Relaxed structures: Fd-3m LiGa(110) on Pnma LaYO3(001)

2 cells of LiGa(110) on 1 of LaYO3(001), with [001] along [100]; the film is strained by −1.1% and −2.2% in the plane and +0.4% along its normal. The learned potential PET-MAD placed the film on the substrate, for up to three pairs of terminations. DFT then relaxed up to 6 Å on each side of the interface, with the rest of the substrate held and the rest of the film rigid, and the same atoms of each slab alone.

The interface (24 Ga, 14 La, 24 Li, 42 O and 14 Y atoms), relaxed in r2SCAN+rVV10:
118
Lattice="6.0746 0 0 0 8.4871 0 0 0 46.08" pbc="T T F"
O 2.26 0.183 6.753
O 2.263 4.059 6.756
O 0.551 6.366 7.165
La 2.94 6.367 7.28
La 3.257 2.121 7.46
Y 0.226 4.265 7.615
Y 0.224 8.466 7.615
O 5.654 2.121 7.757
O 4.305 7.842 8.646
O 4.309 4.893 8.653
O 1.014 4.527 9.572
O 1.011 8.207 9.572
O 2.721 2.122 9.699
La 5.748 6.364 10.334
Y 3.072 4.263 10.43
Y 3.071 8.466 10.431
La 0.363 2.122 10.609
O 3.391 6.366 11.214
O 4.896 0.587 11.588
O 4.896 3.657 11.588
O 1.859 0.587 12.269
O 1.859 3.657 12.269
O 0.364 6.365 12.632
La 3.339 2.122 13.302
Y 0 0 13.396
Y 0 4.244 13.396
La 2.735 6.365 13.489
O 5.711 2.122 14.159
O 4.215 4.83 14.522
O 4.215 7.901 14.522
O 1.178 4.83 15.203
O 1.178 7.901 15.203
O 2.674 2.122 15.566
La 5.772 6.365 16.236
Y 3.037 0 16.329
Y 3.037 4.244 16.329
La 0.302 2.122 16.422
O 3.401 6.365 17.093
O 4.896 0.587 17.456
O 4.896 3.657 17.456
O 1.859 0.587 18.137
O 1.859 3.657 18.137
O 0.364 6.365 18.5
La 3.339 2.122 19.17
Y 0 0 19.263
Y 0 4.244 19.263
La 2.735 6.365 19.356
O 5.711 2.122 20.027
O 4.215 4.83 20.389
O 4.215 7.901 20.389
O 1.196 7.875 21.042
O 1.19 4.821 21.077
O 2.681 2.139 21.46
La 5.777 6.356 22.125
Y 3.024 0.011 22.177
Y 3.046 4.244 22.206
La 0.291 2.139 22.292
O 3.393 6.381 22.905
O 4.944 0.511 23.215
O 5.027 3.863 23.224
O 1.753 0.64 23.954
O 1.948 3.783 24.145
O 0.374 6.396 24.492
Y 5.96 0.016 25.1
La 3.218 2.023 25.141
Y 6.02 4.247 25.13
La 2.809 6.34 25.153
O 5.529 2.152 25.631
O 3.923 8.196 25.91
O 4.275 4.969 26.252
Li 5.655 2.093 27.483
Li 5.272 6.127 27.491
Li 3.765 8.418 27.726
Li 3.728 4.202 27.823
Ga 0.866 8.404 28.19
Ga 2.321 2.04 28.284
Ga 0.967 4.167 28.277
Ga 2.147 6.317 28.487
Li 0.761 2.062 30.307
Ga 3.933 2.053 30.33
Ga 5.341 4.173 30.299
Ga 3.956 6.304 30.349
Li 2.381 8.422 30.314
Ga 5.347 8.426 30.311
Li 2.412 4.186 30.392
Li 0.676 6.295 30.489
Ga 2.35 2.057 32.561
Li 5.41 2.051 32.56
Ga 0.862 4.179 32.592
Li 3.897 4.168 32.581
Ga 2.348 6.298 32.566
Li 5.378 6.305 32.619
Ga 0.865 8.419 32.587
Li 3.88 8.429 32.566
Li 0.865 2.057 34.807
Ga 3.895 2.056 34.789
Li 2.373 4.178 34.807
Ga 5.418 4.178 34.79
Li 0.865 6.301 34.807
Ga 3.895 6.299 34.789
Li 2.373 8.421 34.807
Ga 5.418 8.421 34.79
Ga 2.358 2.057 37.008
Li 5.441 2.058 36.978
Ga 0.877 4.178 37.006
Li 3.873 4.18 36.983
Ga 2.358 6.301 37.008
Li 5.441 6.301 36.978
Ga 0.877 8.422 37.006
Li 3.873 8.424 36.983
Ga 3.962 2.055 39.143
Ga 3.962 6.299 39.143
Ga 5.353 4.179 39.151
Ga 5.353 8.423 39.151
Li 0.76 2.059 39.416
Li 2.474 4.179 39.411
Li 0.76 6.302 39.416
Li 2.474 8.422 39.411

The strained slab of Fd-3m LiGa(110) alone (24 Ga and 24 Li atoms), relaxed in r2SCAN+rVV10:
48
Lattice="6.0746 0 0 0 8.4871 0 0 0 25.6" pbc="T T F"
Li 5.487 2.045 6.93
Li 3.706 4.167 6.931
Li 5.487 6.289 6.93
Li 3.706 8.411 6.931
Ga 2.243 2.045 7.314
Ga 0.876 4.167 7.315
Ga 2.243 6.289 7.314
Ga 0.876 8.411 7.315
Ga 3.874 2.046 9.407
Ga 5.32 4.167 9.407
Ga 3.874 6.289 9.407
Ga 5.32 8.411 9.407
Li 0.757 2.046 9.469
Li 2.363 4.168 9.47
Li 0.757 6.289 9.469
Li 2.363 8.411 9.47
Ga 2.31 2.045 11.682
Li 5.349 2.045 11.667
Ga 0.81 4.166 11.682
Li 3.846 4.166 11.669
Ga 2.31 6.288 11.682
Li 5.349 6.288 11.667
Ga 0.81 8.41 11.682
Li 3.846 8.41 11.669
Li 0.805 2.045 13.906
Ga 3.836 2.043 13.888
Li 2.314 4.165 13.906
Ga 5.359 4.165 13.888
Li 0.805 6.288 13.906
Ga 3.836 6.287 13.888
Li 2.314 8.409 13.906
Ga 5.359 8.409 13.888
Ga 2.299 2.044 16.107
Li 5.382 2.045 16.076
Ga 0.818 4.166 16.104
Li 3.814 4.168 16.082
Ga 2.299 6.288 16.107
Li 5.382 6.289 16.076
Ga 0.818 8.409 16.104
Li 3.814 8.411 16.082
Ga 3.903 2.043 18.241
Ga 5.293 4.167 18.249
Ga 3.903 6.286 18.241
Ga 5.293 8.41 18.249
Li 0.7 2.046 18.514
Li 2.415 4.166 18.51
Li 0.7 6.29 18.514
Li 2.415 8.41 18.51
